Relaxed structures from a DFT study of O3 adsorbed on bare Pd(111)

They can include metastable forms and reference structures, such as a clean host or a free molecule. Learned potentials proposed many of the starting structures, and made any amorphous part.

A slab (O3Pd64), relaxed in r2SCAN+rVV10 with the first 32 atoms held:
67
Lattice="11.0037 0 0 -5.5019 9.5295 0 0 0 24" pbc="T T F"
Pd 0 1.589 5
Pd 2.751 1.589 5
Pd 5.503 1.589 5
Pd 8.254 1.589 5
Pd -1.375 3.971 5
Pd 1.375 3.971 5
Pd 4.127 3.971 5
Pd 6.878 3.971 5
Pd -2.751 6.354 5
Pd 0 6.354 5
Pd 2.751 6.354 5
Pd 5.503 6.354 5
Pd -4.127 8.736 5
Pd -1.375 8.736 5
Pd 1.375 8.736 5
Pd 4.127 8.736 5
Pd 1.375 0.794 7.246
Pd 4.127 0.794 7.246
Pd 6.878 0.794 7.246
Pd 9.629 0.794 7.246
Pd 0 3.177 7.246
Pd 2.751 3.177 7.246
Pd 5.503 3.177 7.246
Pd 8.254 3.177 7.246
Pd -1.375 5.559 7.246
Pd 1.375 5.559 7.246
Pd 4.127 5.559 7.246
Pd 6.878 5.559 7.246
Pd -2.751 7.942 7.246
Pd 0 7.942 7.246
Pd 2.751 7.942 7.246
Pd 5.503 7.942 7.246
Pd 5.5 0.001 9.467
Pd -1.377 2.384 9.492
Pd 1.374 2.373 9.468
Pd 4.126 2.377 9.459
Pd 6.874 2.387 9.493
Pd 2.746 4.748 9.471
Pd -0.008 4.753 9.492
Pd 8.25 4.753 9.48
Pd -1.384 7.145 9.483
Pd 1.367 7.144 9.461
Pd 4.12 7.138 9.458
Pd 6.878 7.142 9.498
Pd -2.776 9.512 9.512
Pd 2.774 9.51 9.517
Pd 5.499 9.522 9.482
Pd 5.505 4.783 9.552
Pd 8.233 1.548 11.734
Pd -0.006 1.571 11.717
Pd 2.768 1.6 11.724
Pd 5.491 1.573 11.732
Pd 1.361 3.939 11.736
Pd 4.092 3.918 11.74
Pd 0.01 6.344 11.722
Pd 2.698 6.301 11.7
Pd -1.346 8.736 11.731
Pd 1.337 8.719 11.733
Pd -1.343 3.916 11.828
Pd 5.413 6.301 11.767
Pd -2.753 6.376 11.754
Pd 4.056 8.709 11.761
Pd -4.047 8.788 11.761
Pd 6.814 3.915 11.856
O 8.254 4.761 12.905
O 5.06 7.695 13.297
O -4.784 8.346 13.557

A slab (O3Pd64), relaxed in r2SCAN+rVV10 with the first 32 atoms held:
67
Lattice="11.0037 0 0 -5.5019 9.5295 0 0 0 24" pbc="T T F"
Pd 0 1.589 5
Pd 2.751 1.589 5
Pd 5.503 1.589 5
Pd 8.254 1.589 5
Pd -1.375 3.971 5
Pd 1.375 3.971 5
Pd 4.127 3.971 5
Pd 6.878 3.971 5
Pd -2.751 6.354 5
Pd 0 6.354 5
Pd 2.751 6.354 5
Pd 5.503 6.354 5
Pd -4.127 8.736 5
Pd -1.375 8.736 5
Pd 1.375 8.736 5
Pd 4.127 8.736 5
Pd 1.375 0.794 7.246
Pd 4.127 0.794 7.246
Pd 6.878 0.794 7.246
Pd 9.629 0.794 7.246
Pd 0 3.177 7.246
Pd 2.751 3.177 7.246
Pd 5.503 3.177 7.246
Pd 8.254 3.177 7.246
Pd -1.375 5.559 7.246
Pd 1.375 5.559 7.246
Pd 4.127 5.559 7.246
Pd 6.878 5.559 7.246
Pd -2.751 7.942 7.246
Pd 0 7.942 7.246
Pd 2.751 7.942 7.246
Pd 5.503 7.942 7.246
Pd -1.364 2.385 9.492
Pd 1.373 2.38 9.487
Pd 4.128 2.385 9.463
Pd 6.884 2.383 9.466
Pd -2.743 4.766 9.48
Pd 0.002 4.765 9.471
Pd 2.75 4.777 9.5
Pd 5.511 4.769 9.48
Pd -1.374 7.145 9.467
Pd 1.38 7.141 9.484
Pd 6.87 7.139 9.527
Pd 4.13 7.157 9.488
Pd -2.756 9.519 9.485
Pd -0.001 9.527 9.464
Pd 2.764 9.524 9.504
Pd 5.493 9.521 9.511
Pd 2.796 1.602 11.721
Pd 5.522 1.579 11.724
Pd 8.236 1.605 11.732
Pd 4.144 3.941 11.718
Pd -1.366 3.978 11.739
Pd 1.38 3.965 11.728
Pd 6.908 3.952 11.734
Pd -0.005 6.348 11.729
Pd -2.703 6.353 11.746
Pd -1.349 8.729 11.733
Pd 1.349 8.737 11.714
Pd 0 1.646 11.789
Pd 2.736 6.332 11.751
Pd 5.567 6.308 11.764
Pd -4.03 8.729 11.81
Pd 4.062 8.707 11.911
O 0.08 0.037 12.898
O 3.621 7.037 13.46
O 4.781 6.378 13.602

A slab (O3Pd64), relaxed in r2SCAN+rVV10 with the first 32 atoms held:
67
Lattice="11.0037 0 0 -5.5019 9.5295 0 0 0 24" pbc="T T F"
Pd 0 1.589 5
Pd 2.751 1.589 5
Pd 5.503 1.589 5
Pd 8.254 1.589 5
Pd -1.375 3.971 5
Pd 1.375 3.971 5
Pd 4.127 3.971 5
Pd 6.878 3.971 5
Pd -2.751 6.354 5
Pd 0 6.354 5
Pd 2.751 6.354 5
Pd 5.503 6.354 5
Pd -4.127 8.736 5
Pd -1.375 8.736 5
Pd 1.375 8.736 5
Pd 4.127 8.736 5
Pd 1.375 0.794 7.246
Pd 4.127 0.794 7.246
Pd 6.878 0.794 7.246
Pd 9.629 0.794 7.246
Pd 0 3.177 7.246
Pd 2.751 3.177 7.246
Pd 5.503 3.177 7.246
Pd 8.254 3.177 7.246
Pd -1.375 5.559 7.246
Pd 1.375 5.559 7.246
Pd 4.127 5.559 7.246
Pd 6.878 5.559 7.246
Pd -2.751 7.942 7.246
Pd 0 7.942 7.246
Pd 2.751 7.942 7.246
Pd 5.503 7.942 7.246
Pd 0.016 0.007 9.497
Pd 8.256 0.015 9.509
Pd -1.369 2.38 9.46
Pd 1.379 2.386 9.536
Pd 4.131 2.381 9.472
Pd 6.883 2.379 9.482
Pd -2.741 4.768 9.486
Pd -0.01 4.757 9.502
Pd 2.751 4.763 9.47
Pd 5.504 4.766 9.463
Pd -4.117 7.147 9.472
Pd -1.353 7.138 9.515
Pd 1.382 7.145 9.476
Pd 4.118 7.141 9.504
Pd -2.737 9.527 9.478
Pd 0.006 9.526 9.475
Pd 2.803 1.567 11.749
Pd 5.509 1.579 11.732
Pd 4.175 3.952 11.725
Pd 6.863 3.981 11.709
Pd 5.541 6.346 11.734
Pd -2.748 6.358 11.749
Pd -4.086 8.71 11.744
Pd -1.365 8.737 11.747
Pd 1.387 8.746 11.723
Pd 4.17 8.714 11.731
Pd 0.06 1.548 11.774
Pd 8.263 1.567 11.769
Pd -1.385 3.941 11.762
Pd 1.421 3.916 11.759
Pd -0.038 6.38 11.779
Pd 2.832 6.386 11.782
O 1.397 5.565 12.856
O 9.188 2.579 13.37
O -0.667 1.902 13.599

A slab (O3Pd64), relaxed in rev-vdW-DF2 with the first 32 atoms held:
67
Lattice="11.0752 0 0 -5.5376 9.5914 0 0 0 24.156" pbc="T T F"
Pd 0 1.599 5.033
Pd 2.769 1.599 5.033
Pd 5.539 1.599 5.033
Pd 8.308 1.599 5.033
Pd -1.384 3.997 5.033
Pd 1.384 3.997 5.033
Pd 4.154 3.997 5.033
Pd 6.923 3.997 5.033
Pd -2.769 6.395 5.033
Pd 0 6.395 5.033
Pd 2.769 6.395 5.033
Pd 5.539 6.395 5.033
Pd -4.154 8.793 5.033
Pd -1.384 8.793 5.033
Pd 1.384 8.793 5.033
Pd 4.154 8.793 5.033
Pd 1.384 0.799 7.293
Pd 4.154 0.799 7.293
Pd 6.923 0.799 7.293
Pd 9.692 0.799 7.293
Pd 0 3.198 7.293
Pd 2.769 3.198 7.293
Pd 5.539 3.198 7.293
Pd 8.308 3.198 7.293
Pd -1.384 5.595 7.293
Pd 1.384 5.595 7.293
Pd 4.154 5.595 7.293
Pd 6.923 5.595 7.293
Pd -2.769 7.994 7.293
Pd 0 7.994 7.293
Pd 2.769 7.994 7.293
Pd 5.539 7.994 7.293
Pd 0 0.002 9.529
Pd -1.384 2.396 9.534
Pd 1.384 2.396 9.533
Pd 4.155 2.39 9.537
Pd 6.922 2.39 9.537
Pd 2.771 4.789 9.534
Pd 5.538 4.789 9.536
Pd 8.305 4.789 9.534
Pd -1.389 7.189 9.532
Pd 1.389 7.189 9.532
Pd 4.157 7.193 9.533
Pd 6.919 7.193 9.534
Pd 0 4.811 9.564
Pd -2.754 9.58 9.569
Pd 0 9.575 9.574
Pd 2.755 9.581 9.569
Pd 0 1.598 11.807
Pd 2.753 1.605 11.808
Pd 5.538 1.585 11.799
Pd 8.323 1.605 11.809
Pd -1.387 3.983 11.807
Pd 1.387 3.983 11.807
Pd 4.156 3.979 11.804
Pd 6.919 3.979 11.804
Pd -2.789 6.364 11.788
Pd 0 6.39 11.826
Pd 2.79 6.364 11.788
Pd 5.538 6.373 11.804
Pd -4.185 8.785 11.806
Pd -1.458 8.783 11.846
Pd 1.459 8.783 11.846
Pd 4.186 8.785 11.806
O -1.155 8.346 13.8
O 1.157 8.345 13.799
O 0 7.551 13.907

A slab (O3Pd64), relaxed in vdW-DF2 with the first 32 atoms held:
67
Lattice="11.5682 0 0 -5.7841 10.0183 0 0 0 25.2312" pbc="T T F"
Pd 0 1.671 5.256
Pd 2.892 1.671 5.256
Pd 5.785 1.671 5.256
Pd 8.677 1.671 5.256
Pd -1.446 4.175 5.256
Pd 1.445 4.175 5.256
Pd 4.339 4.175 5.256
Pd 7.231 4.175 5.256
Pd -2.892 6.68 5.256
Pd 0 6.68 5.256
Pd 2.892 6.68 5.256
Pd 5.785 6.68 5.256
Pd -4.339 9.184 5.256
Pd -1.446 9.184 5.256
Pd 1.445 9.184 5.256
Pd 4.339 9.184 5.256
Pd 1.445 0.835 7.618
Pd 4.339 0.835 7.618
Pd 7.231 0.835 7.618
Pd 10.123 0.835 7.618
Pd 0 3.34 7.618
Pd 2.892 3.34 7.618
Pd 5.785 3.34 7.618
Pd 8.677 3.34 7.618
Pd -1.446 5.844 7.618
Pd 1.445 5.844 7.618
Pd 4.339 5.844 7.618
Pd 7.231 5.844 7.618
Pd -2.892 8.349 7.618
Pd 0 8.349 7.618
Pd 2.892 8.349 7.618
Pd 5.785 8.349 7.618
Pd 0 0.001 9.948
Pd 1.446 2.501 9.952
Pd 4.34 2.489 9.959
Pd 7.229 2.489 9.959
Pd 10.122 2.501 9.953
Pd 0 5.027 9.991
Pd 2.895 4.999 9.953
Pd 5.784 4.997 9.956
Pd 8.673 4.999 9.953
Pd -1.451 7.507 9.955
Pd 1.451 7.507 9.955
Pd 4.343 7.511 9.954
Pd 7.226 7.511 9.956
Pd -2.873 10 10.002
Pd 0 9.992 10.001
Pd 2.874 10.001 10.002
Pd 5.784 1.644 12.317
Pd 0 1.667 12.327
Pd 2.867 1.677 12.332
Pd 8.701 1.677 12.333
Pd 4.343 4.146 12.324
Pd 7.226 4.146 12.324
Pd -1.449 4.153 12.328
Pd 1.449 4.153 12.328
Pd -2.918 6.633 12.304
Pd 2.919 6.633 12.304
Pd 5.784 6.645 12.326
Pd 0 6.659 12.343
Pd -4.388 9.169 12.333
Pd 4.388 9.169 12.333
Pd -1.564 9.177 12.376
Pd 1.565 9.177 12.376
O -1.189 8.797 14.376
O 1.191 8.796 14.375
O 0 7.984 14.499

A slab (O3Pd64), relaxed in rev-vdW-DF2 with the first 32 atoms held:
67
Lattice="11.0752 0 0 -5.5376 9.5914 0 0 0 24.156" pbc="T T F"
Pd 0 1.599 5.033
Pd 2.769 1.599 5.033
Pd 5.539 1.599 5.033
Pd 8.308 1.599 5.033
Pd -1.384 3.997 5.033
Pd 1.384 3.997 5.033
Pd 4.154 3.997 5.033
Pd 6.923 3.997 5.033
Pd -2.769 6.395 5.033
Pd 0 6.395 5.033
Pd 2.769 6.395 5.033
Pd 5.539 6.395 5.033
Pd -4.154 8.793 5.033
Pd -1.384 8.793 5.033
Pd 1.384 8.793 5.033
Pd 4.154 8.793 5.033
Pd 1.384 0.799 7.293
Pd 4.154 0.799 7.293
Pd 6.923 0.799 7.293
Pd 9.692 0.799 7.293
Pd 0 3.198 7.293
Pd 2.769 3.198 7.293
Pd 5.539 3.198 7.293
Pd 8.308 3.198 7.293
Pd -1.384 5.595 7.293
Pd 1.384 5.595 7.293
Pd 4.154 5.595 7.293
Pd 6.923 5.595 7.293
Pd -2.769 7.994 7.293
Pd 0 7.994 7.293
Pd 2.769 7.994 7.293
Pd 5.539 7.994 7.293
Pd -1.381 2.396 9.52
Pd 4.155 2.399 9.531
Pd 6.925 2.396 9.543
Pd -2.762 4.799 9.546
Pd 2.766 4.796 9.531
Pd 5.536 4.799 9.523
Pd -4.148 7.194 9.531
Pd 1.388 7.194 9.537
Pd -2.759 9.59 9.538
Pd 0.002 9.59 9.535
Pd 0.012 0.009 9.557
Pd 8.308 0.016 9.565
Pd 1.383 2.404 9.593
Pd -0.012 4.789 9.56
Pd -1.364 7.185 9.573
Pd 4.14 7.189 9.563
Pd 0.058 1.558 11.845
Pd 2.814 1.581 11.818
Pd 5.539 1.593 11.805
Pd 8.312 1.587 11.844
Pd 1.421 3.946 11.833
Pd -1.408 3.967 11.832
Pd 4.195 3.98 11.794
Pd 6.9 4.011 11.781
Pd -2.772 6.402 11.817
Pd 5.567 6.391 11.806
Pd -4.12 8.768 11.814
Pd -1.378 8.795 11.817
Pd 1.391 8.813 11.793
Pd 4.184 8.774 11.801
Pd -0.042 6.42 11.854
Pd 2.838 6.429 11.858
O 1.399 5.6 12.948
O 9.262 2.589 13.479
O -0.656 1.915 13.696

A slab (O3Pd64), relaxed in vdW-DF2 with the first 32 atoms held:
67
Lattice="11.5682 0 0 -5.7841 10.0183 0 0 0 25.2312" pbc="T T F"
Pd 0 1.671 5.256
Pd 2.892 1.671 5.256
Pd 5.785 1.671 5.256
Pd 8.677 1.671 5.256
Pd -1.446 4.175 5.256
Pd 1.445 4.175 5.256
Pd 4.339 4.175 5.256
Pd 7.231 4.175 5.256
Pd -2.892 6.68 5.256
Pd 0 6.68 5.256
Pd 2.892 6.68 5.256
Pd 5.785 6.68 5.256
Pd -4.339 9.184 5.256
Pd -1.446 9.184 5.256
Pd 1.445 9.184 5.256
Pd 4.339 9.184 5.256
Pd 1.445 0.835 7.618
Pd 4.339 0.835 7.618
Pd 7.231 0.835 7.618
Pd 10.123 0.835 7.618
Pd 0 3.34 7.618
Pd 2.892 3.34 7.618
Pd 5.785 3.34 7.618
Pd 8.677 3.34 7.618
Pd -1.446 5.844 7.618
Pd 1.445 5.844 7.618
Pd 4.339 5.844 7.618
Pd 7.231 5.844 7.618
Pd -2.892 8.349 7.618
Pd 0 8.349 7.618
Pd 2.892 8.349 7.618
Pd 5.785 8.349 7.618
Pd -1.441 2.504 9.944
Pd 5.783 5.012 9.939
Pd 0.015 0.013 9.982
Pd 8.679 0.016 9.991
Pd 1.446 2.502 10.021
Pd 4.34 2.507 9.951
Pd 7.237 2.501 9.964
Pd -2.878 5.013 9.968
Pd -0.009 5.003 9.992
Pd 2.886 5.012 9.956
Pd -4.331 7.514 9.952
Pd -1.43 7.507 9.992
Pd 1.448 7.511 9.964
Pd 4.328 7.511 9.98
Pd -2.878 10.017 9.959
Pd 0.004 10.016 9.954
Pd 2.955 1.646 12.344
Pd 5.788 1.662 12.326
Pd 4.391 4.155 12.315
Pd 7.202 4.193 12.295
Pd -2.896 6.69 12.345
Pd 5.82 6.676 12.323
Pd -4.29 9.15 12.34
Pd -1.436 9.182 12.341
Pd 1.454 9.201 12.312
Pd 4.385 9.156 12.317
Pd 0.088 1.608 12.376
Pd 8.672 1.643 12.374
Pd 1.503 4.086 12.367
Pd -1.48 4.154 12.364
Pd -0.078 6.72 12.404
Pd 3.003 6.735 12.411
O 1.462 5.849 13.392
O 9.69 2.681 14.023
O -0.691 2 14.254
